Relaxed surfaces of La2WO6 (P321)

Miller indices refer to the conventional cell with roughly a = 9.2 Å, c = 5.5 Å. A slab's termination, or an adsorbate's site, needn't be the most stable one. Unless it was free, the lattice is the bulk crystal's, which may come from another functional.

A (11-21) slab (18 La, 54 O and 9 W atoms), relaxed in r2SCAN+U with the first 27 atoms held:
81
Lattice="10.6975 0 0 -1.2159 10.6282 0 0 0 25.5471" pbc="T T F"
O 10.553 0.196 11.333
O 6.374 9.264 11.334
O 6.134 4.174 11.637
O 8.123 7.345 11.649
O 4.385 0.157 11.703
La 5.865 6.575 11.749
W 8.266 9.265 11.696
O 0.73 3.801 11.838
O 2.157 7.943 11.914
La 3.146 3.527 12.366
O 7.421 2.012 12.528
La 9.837 2.123 12.548
La 0.991 10.014 12.548
O 3.675 5.828 12.583
O 9.693 8.746 12.881
La 9.873 6.214 13.118
La 5.052 10.515 13.118
O 8.658 4.18 13.205
O 7.588 10.266 13.196
O 1.753 1.607 13.299
O 4.771 8.05 13.322
W 6.815 3.642 13.36
W 2.99 7.349 13.547
O 5.127 2.764 13.667
O 6.384 5.448 13.874
O 1.401 6.328 13.926
O 2.477 9.083 14.214
O 6.561 7.088 7.272
O 3.822 5.947 7.794
O 3.713 1.275 8.095
O 5.649 4.149 8.096
La 3.241 3.548 8.284
W 5.611 6.043 8.333
O 8.454 0.946 8.556
O 9.899 4.747 8.576
O 0.36 7.849 8.586
O 1.057 2.813 8.89
La -0.061 0.776 9.061
La 9.112 6.928 9.057
O 3.457 9.589 9.136
La 5.883 9.795 9.052
La 2.295 7.449 9.436
La 7.229 2.992 9.637
O 6.99 5.664 9.592
O 4.966 7.245 9.642
W 4.037 0.623 9.783
O 6.005 1.069 9.812
O 1.994 4.99 9.773
O 8.368 9.177 9.765
W 0.262 4.234 9.982
O 2.318 0.043 10.143
O 3.775 2.532 10.341
O 9.575 2.834 10.325
O -0.346 5.888 10.783
O 2.642 3.317 14.84
O 10.326 1.681 14.918
O 8.654 7.193 15.141
O 7.169 3.235 15.248
W 1.584 1.738 15.265
O 0.137 10.405 15.261
O 5.677 0.42 15.366
O 3.369 7.111 15.435
La 8.485 9.77 15.422
O -0.437 5.148 15.63
La 5.697 6.7 15.734
O 6.221 9.043 15.853
La 4.879 2.781 16.079
La 1.988 5.216 16.079
O 3.064 1.157 16.283
La 9.199 3.18 16.415
La 2.088 9.325 16.401
O 4.446 4.961 16.588
O 0.951 2.822 16.667
W 9.575 6.754 16.693
W 5.4 10.588 16.845
O 8.409 0.591 16.857
O 0.718 7.148 16.93
O 9.124 8.366 17.366
O 4.246 9.42 17.643
O 6.099 1.471 17.711
O 8.678 5.553 17.666

A (10-10) slab (12 La, 36 O and 6 W atoms), relaxed in r2SCAN+U with the first 26 atoms held:
54
Lattice="5.429 0 0 0 9.2175 0 0 0 31.3664" pbc="T T F"
La 2.714 5.796 12.336
O 1.413 7.832 12.406
O 1.413 1.277 12.593
O 1.196 4.07 12.981
O 4.233 3.656 13.22
O 3.711 0.295 13.255
O 4.233 6.1 14.153
La 2.714 2.235 14.392
W 0 4.609 14.392
La 0 8.339 14.392
O 1.196 6.1 14.631
O 1.718 0.295 15.529
O 1.196 3.656 15.564
O 4.233 4.07 15.803
O 4.016 1.277 16.191
La 2.714 5.796 16.447
O 4.016 7.832 16.377
W 2.859 0 17.053
La 0 2.744 17.622
O 1.718 7.75 17.559
O 1.718 1.172 18.07
O 1.413 4.717 18.176
O 4.016 0.108 18.59
O 3.711 5.781 18.696
La 0 7.352 19.144
O 3.711 3.142 19.207
O 2.663 5.397 7.795
O 4.602 8.606 8.399
La 3.126 0.964 8.521
O 4.13 3.105 8.733
O 1.608 2.889 9.144
W 2.785 4.345 9.158
La 0.055 7.32 9.895
O 1.694 9.091 10.065
O 1.465 5.167 10.34
O 4.041 4.982 10.469
O 3.701 1.301 10.826
La 0.059 3.009 10.991
O 3.773 7.746 11.366
W 2.591 0.04 11.764
W 2.58 4.592 19.682
O 1.378 3.161 20.2
La 2.69 1.123 20.372
O 1.281 5.813 20.528
O 1.138 8.541 20.954
O 3.506 4.895 21.329
O 4.056 8.317 21.295
La 0.082 3.679 22.077
W 5.383 0.115 22.245
O 1.242 1.452 22.336
O 4.16 1.533 22.262
La 2.241 6.704 22.468
O 1.061 5.156 23.324
O 0.23 8.349 23.668

A (10-11) slab (18 La, 54 O and 9 W atoms), relaxed in r2SCAN+U with the first 29 atoms held:
81
Lattice="9.2175 0 0 4.6087 9.6538 0 0 0 28.8644" pbc="T T F"
La 1.865 0.382 12.066
O 4.314 3.079 12.309
La 2.374 4.58 12.494
O 4.314 6.081 12.679
La 11.082 8.777 12.922
O 10.17 6.403 13.091
O 9.11 0.718 13.546
O 6.076 1.4 13.451
O 7.726 5.631 13.616
O 3.437 0.978 13.738
La 8.031 2.88 13.65
W 4.609 2.461 14.11
O 9.756 4.267 14.543
O 3.331 3.824 14.582
O 5.994 3.67 14.687
La 5.487 6.106 14.739
W 9.217 6.106 14.739
O 5.994 8.542 14.79
O 9.756 7.945 14.934
O 12.549 8.388 14.895
W 9.217 0.098 15.368
O 8.045 1.581 15.739
La 8.031 9.333 15.827
O 4.501 1.841 15.931
O 7.726 6.581 15.861
O 1.467 1.159 16.026
O 10.17 5.809 16.386
La 1.865 3.435 16.555
O 4.314 6.132 16.798
La 2.673 1.489 8.405
O 5.108 0.814 8.495
O 10.21 3.209 8.496
O 3.734 3.494 8.62
La 11.511 5.283 8.64
O 7.77 8.623 8.89
O 4.299 7.272 9.114
O 10.492 7.848 9.098
O 7.744 2.323 9.154
La 12.468 9.451 9.339
W 9.284 9.089 9.739
O 0.637 1.076 9.923
W 9.202 2.943 10.106
La 5.471 2.783 10.197
O 9.677 4.838 10.221
O 5.857 5.384 10.408
O 3.504 1.098 10.459
O 3.115 5.567 10.599
O 6.19 0.399 10.783
W 4.666 6.755 10.877
O 7.765 3.512 11.337
La 7.972 6.108 11.273
O 8.938 8.342 11.447
O 12.857 8.357 11.369
O 6.178 7.704 11.489
O 10.175 2.713 11.77
La 11.543 7.692 16.924
O 13.555 9.175 17.212
La 6.397 2.223 17.268
O 10.269 9.563 17.608
O 8.858 3.633 18.023
La 7.973 6.036 18.147
O 7.773 8.789 18.129
O 5.997 4.451 18.191
O 3.263 4.153 18.282
W 4.586 5.613 18.639
O 9.752 7.385 18.87
O 12.476 7.026 19.033
La 5.751 9.304 19.03
O 1.494 2.11 19.053
O 5.909 6.905 19.059
O 5.254 1.518 19.357
W 9.367 9.33 19.351
W 9.405 3.318 19.799
O 8.893 5.113 20.146
La 3.523 2.789 20.243
O 3.27 0.221 20.351
O 4.215 5.085 20.413
O 8.281 2.202 20.499
La 10.96 6.403 20.565
O 10.385 8.815 20.751
O 10.794 3.808 21.014

A (11-20) slab (18 La, 54 O and 9 W atoms), relaxed in r2SCAN+U with the first 27 atoms held:
81
Lattice="5.429 0 0 0 15.9652 0 0 0 28.9576" pbc="T T F"
La 2.714 7.983 12.429
O 1.196 0.239 13.173
O 4.233 15.726 13.173
O 1.413 6.184 13.386
O 4.016 9.782 13.386
La 2.714 2.056 13.477
O 3.711 4.304 13.492
O 1.718 11.661 13.492
La 2.714 13.91 13.477
O 3.711 6.845 14.369
O 1.718 9.12 14.369
O 1.413 3.785 14.556
O 4.016 12.181 14.556
W 0 0 14.664
W 2.57 5.322 14.664
W 2.859 10.643 14.664
O 4.233 1.411 15.203
O 1.196 14.554 15.203
La 0 7.983 15.543
O 1.196 1.172 15.616
O 4.233 14.793 15.616
O 1.413 5.997 16.049
O 4.016 9.968 16.049
O 3.711 4.815 16.131
O 1.718 11.15 16.131
La 0 3.23 16.529
La 0 12.735 16.529
La 2.714 0 8.204
O 4.18 7.831 8.6
O 1.249 8.134 8.6
O 2.19 3.685 8.68
O 3.239 12.28 8.68
O 4.132 1.593 8.947
O 1.297 14.372 8.947
La 2.808 5.939 9.08
La 2.621 10.026 9.08
O 1.772 1.179 9.83
O 3.657 14.786 9.83
W 3.038 2.727 10.025
W 0 7.983 10.004
W 2.391 13.238 10.025
O 4.153 4.288 10.081
O 1.276 11.677 10.081
O 1.198 6.53 10.582
O 4.231 9.435 10.582
La 0 0 10.926
O 4.233 6.816 10.986
O 1.196 9.149 10.986
O 1.831 3.236 11.429
O 3.598 12.729 11.429
O 4.161 2.081 11.528
O 1.268 13.884 11.528
La 0.052 4.677 11.996
La 5.377 11.288 11.996
La 2.714 0 17.007
O 4.228 7.834 17.748
O 1.201 8.132 17.748
O 4.196 1.567 18.022
O 1.233 14.398 18.022
La 2.775 6.029 18.065
La 2.654 9.937 18.065
O 1.61 3.725 18.397
O 3.819 12.24 18.397
O 4.168 4.08 18.758
O 1.261 11.886 18.758
O 1.906 1.2 19.143
O 3.523 14.765 19.143
W 0 7.983 19.297
W 3.052 2.653 19.409
W 2.377 13.312 19.409
La 0 0 19.721
O 1.264 6.515 19.743
O 4.165 9.45 19.743
O 4.321 6.726 20.108
O 1.108 9.24 20.108
La 0.285 4.563 20.392
La 5.144 11.402 20.392
O 4.431 2.076 20.55
O 0.998 13.889 20.55
O 2.297 3.435 20.886
O 3.132 12.53 20.886

A (01-11) slab (18 La, 54 O and 9 W atoms), relaxed in r2SCAN+U with the first 32 atoms held:
81
Lattice="9.2175 0 0 -4.6087 9.6538 0 0 0 29.1323" pbc="T T F"
O 5.886 2.36 12.309
O 3.224 6.954 12.334
O 3.224 2.206 12.414
La 6.844 4.58 12.374
O 5.886 6.799 12.439
O -0.539 6.6 12.837
La -1.865 8.777 12.802
La 1.187 2.88 13.53
O 4.717 0.376 13.658
W 4.609 2.298 13.751
O 4.904 4.2 13.838
O 1.491 5.236 13.764
O 1.172 0.46 13.97
O 7.75 0.037 14.258
O -0.952 4.465 14.289
W 0 6.106 14.619
La 3.73 6.106 14.619
O -0.952 7.748 14.948
O 3.142 2.521 14.98
O 5.781 2.099 15.267
O 4.904 8.012 15.399
W 0 0.26 15.486
O 1.491 6.976 15.473
O 0.108 2.182 15.579
La 1.187 9.333 15.707
La 7.352 3.435 16.435
O -0.539 5.612 16.401
O 7.832 0.353 16.823
O 5.886 5.413 16.798
O 1.277 0.199 16.928
O 3.224 5.259 16.903
La -2.374 7.633 16.863
O 1.293 9.12 8.033
O -1.446 9.257 7.954
La 6.532 1.753 8.06
O 5.47 3.69 8.27
O -0.794 3.456 8.387
La -2.292 5.412 8.753
La -3.448 9.511 9.147
O 1.493 2.216 9.227
O -0.315 7.096 9.198
W -0.116 8.948 9.18
O 5.557 7.186 9.337
O 4.863 1.279 9.548
O 8.24 1.293 9.671
W -0.001 2.994 10.038
O 3.197 6.104 9.962
La 3.735 3.238 10.097
O -0.915 4.688 10.517
O -1.643 9.229 10.551
O 5.32 5 10.709
O 1.034 8.669 10.827
O 1.455 3.913 10.959
W 4.556 6.836 10.987
La 1.102 6.293 11.061
O 4.589 8.738 11.071
La 7.225 0.343 11.845
O -0.503 2.431 11.809
La 2.843 2.083 17.286
O -0.489 9.588 17.477
La 1.235 5.895 18.015
O 4.758 3.383 18.149
O 0.922 3.313 18.293
W 4.573 5.395 18.264
O 4.813 7.287 18.416
O 1.597 8.214 18.45
O 7.614 2.553 18.709
O -0.91 7.371 18.789
La 3.652 9.359 18.913
W 0.076 9.145 19.352
O 3.213 5.343 19.459
O 3.779 1.086 19.659
O 5.951 5.147 19.664
W -0.219 3.09 19.792
O 6.228 0.467 19.981
O 0.272 4.956 20.08
La 5.584 2.739 20.15
O 0.398 1.537 20.38
La -1.482 6.223 20.671
O -0.334 8.375 20.95
O -1.501 3.517 21.112

A (20-21) slab (24 La, 72 O and 12 W atoms), relaxed in r2SCAN+U with the first 43 atoms held:
108
Lattice="9.2175 0 0 4.6087 13.4766 0 0 0 28.222" pbc="T T F"
O 8.045 0.441 11.923
O 5.994 11.062 11.925
O 4.501 0.749 12.018
La 1.865 2.461 12.075
O 12.549 10.952 12.076
W 4.609 12.395 12.067
O 1.467 0.138 12.335
O 9.756 10.547 12.26
La 8.031 12.153 12.64
La 8.031 5.344 12.737
La 5.487 8.748 12.688
W 9.217 8.748 12.688
O 6.076 3.882 13.042
O 9.756 6.949 13.117
La 6.474 1.559 13.301
W 4.609 5.101 13.31
O 3.331 6.545 13.301
O 9.11 3.271 13.358
O 3.437 3.579 13.453
O 5.994 6.434 13.451
O 7.726 9.57 13.589
O 4.314 12.412 13.97
O 10.17 9.017 14.341
La 11.591 10.935 14.296
O 10.17 12.853 14.252
O 4.314 9.459 14.622
O 7.726 12.3 15.003
O 1.385 1.96 15.141
O 8.045 4.815 15.139
O 4.501 5.124 15.234
O 7.94 1.849 15.291
W 9.217 3.293 15.283
La 11.082 6.835 15.291
O 5.148 1.445 15.476
O 10.685 4.512 15.55
La 3.422 3.05 15.856
La 5.487 13.122 15.904
W 9.217 13.122 15.904
La 8.031 9.718 15.952
O 6.076 8.256 16.258
O 9.756 11.323 16.332
W 4.609 9.475 16.525
O 5.994 10.808 16.667
O 0.928 0.082 8.106
O 10.463 4.024 8.067
O 3.659 9.092 8.134
O 4.362 0.971 8.248
La 2.165 1.883 8.156
O 7.794 3.587 8.47
O 6.103 6.906 8.543
O 3.676 6.395 9.054
W 4.637 7.986 9.101
O 8.895 10.133 9.112
La 6.49 11.553 9.127
O 9.607 6.141 9.174
La 8.062 0.847 9.423
W 9.238 4.309 9.37
La 8.142 7.975 9.387
La 5.679 4.496 9.518
O 6.055 9.256 9.535
O 10.659 12.954 9.832
O 9.668 2.41 9.947
La 10.902 10.59 10.043
W 4.669 0.808 10.061
O 6.061 2.082 10.247
O 3.321 2.255 10.168
O 4.445 12.289 10.173
O 7.974 12.826 10.229
O 7.577 5.095 10.47
O 4.052 8.214 10.853
La 2.305 6.419 11.017
O 10.189 8.455 11.047
O 10.138 4.54 11.128
O 4.372 5.115 11.421
O 7.744 7.942 11.766
La 6.425 5.891 16.527
O 12.522 10.812 16.62
O 3.133 0.505 16.845
O 9.228 7.665 16.784
O 3.388 7.986 16.816
O 8.919 3.284 17.188
O 5.403 3.684 17.397
La 6.915 1.902 17.472
O 10.111 13.409 17.614
O 8.665 0.178 17.806
O 2.78 3.704 18.164
O 8.526 9.661 18.177
O 8.166 5.976 18.445
O 5.008 5.88 18.491
O 4.793 9.363 18.544
La 10.531 11.032 18.541
W 9.134 7.621 18.695
W 4.313 4.178 19.029
La 9.703 4.121 19.115
O 10.523 6.356 19.133
O 6.147 12.754 19.08
La 3.543 0.551 19.24
La 3.442 7.492 19.206
O 10.699 8.798 19.18
La 6.813 10.489 19.365
W 9.311 0.558 19.522
O 8.203 2.09 19.525
O 8.754 11.908 19.738
O 4.932 2.646 19.768
O 1.508 1.727 19.927
O 8.022 8.098 20.01
O 3.548 5.069 20.38
O 13.177 13.052 20.748

A (21-31) slab (24 La, 72 O and 12 W atoms), relaxed in r2SCAN+U with the first 45 atoms held:
108
Lattice="10.6975 0 0 1.5393 14.1594 0 0 0 27.5845" pbc="T T F"
O 4.666 0.907 11.57
W 8.266 11.591 11.601
O 5.903 3.175 11.687
O 9.343 5.436 11.853
W 4.06 2.693 11.971
O 3.629 4.57 12.02
O 8.123 9.719 12.031
O 2.157 10.364 12.14
La 11.689 12.528 12.241
La 5.865 8.998 12.32
O 9.695 0.706 12.417
O 2.371 1.918 12.486
La 5.052 13.154 12.668
O 6.134 6.644 12.807
O 7.588 12.932 12.806
O 9.693 11.382 12.877
O 0.73 6.332 13.094
O 3.675 8.481 13.313
O 10.553 2.715 13.5
O 4.771 10.817 13.477
La 3.146 6.198 13.674
La 9.873 8.988 13.736
O 7.59 1.204 13.887
O 4.385 2.769 13.868
W 2.99 10.193 13.869
O 2.477 12.039 14.085
W 9.482 1.295 14.238
O 7.421 4.771 14.207
La 9.837 4.883 14.199
O 8.658 7.039 14.324
O 1.401 9.299 14.49
W 6.815 6.556 14.608
O 6.384 8.433 14.657
O 10.878 13.583 14.669
O 3.373 0.068 14.778
La 2.207 2.232 14.878
La 8.621 12.861 14.957
O 1.753 4.569 15.054
O 5.127 5.782 15.123
La 6.268 2.859 15.306
O 8.804 2.636 15.443
O 8.89 10.508 15.444
O 0.211 1.086 15.515
O 3.485 10.196 15.732
O 6.43 12.345 15.95
O 8.048 12.21 7.602
O 6.336 8.765 8.143
O 1.925 13.478 8.209
O 3.82 7.257 8.308
La 10.137 11.939 8.487
La 6.32 11.458 8.567
O 10.704 9.715 8.669
O 3.481 10.911 8.895
O 4.688 13.2 8.862
W 5.348 7.651 9.183
W 3.022 12.64 9.321
O 5.463 5.745 9.519
O 10.082 6.517 9.554
La 8.912 8.552 9.621
La 3.13 5.082 9.72
O 8.431 10.876 9.826
La 1.942 9.346 9.979
O 1.293 11.751 10.053
O 3.42 2.876 10.205
O 6.915 7.553 10.425
O 4.492 8.682 10.404
O 0.927 4.584 10.684
O 2.005 6.915 10.745
O 8.626 2.707 10.76
O 9.348 12.961 10.795
La 10.85 2.448 11.121
O 3.138 13.296 11.095
La 7.139 5.081 11.177
W 10.926 6.324 11.172
O 6.379 11.541 11.152
O 10.468 8.221 11.438
La 7.144 1.127 11.495
O 2.687 6.544 16.143
O 6.079 0.473 16.236
La 5.723 9.929 16.255
W 5.878 14.093 16.359
O 3.974 1.888 16.483
O 7.165 6.765 16.492
O 10.232 8.594 16.515
O 10.297 5.018 16.631
La 1.488 12.905 16.6
W 1.567 5.183 16.934
La 2.092 8.681 16.888
O 9.779 12.248 17.016
W 9.742 10.384 17.102
O 1.472 3.29 17.361
La 4.996 6.268 17.486
O 4.523 8.529 17.543
O 7.494 2.597 17.554
O 5.443 3.944 17.564
O 11.545 10.557 17.62
La 9.889 2.313 17.65
La 9.177 6.825 17.67
O 5.071 13.884 17.91
O 0.898 6.605 17.981
O 10.39 0.228 18.068
O 2.994 5.021 18.194
O 8.564 9.814 18.284
La 3.739 2.82 18.522
O 7.155 5.536 18.848
W 7.048 3.697 18.943
O 8.689 3.423 19.627
O 5.757 3.026 20.002
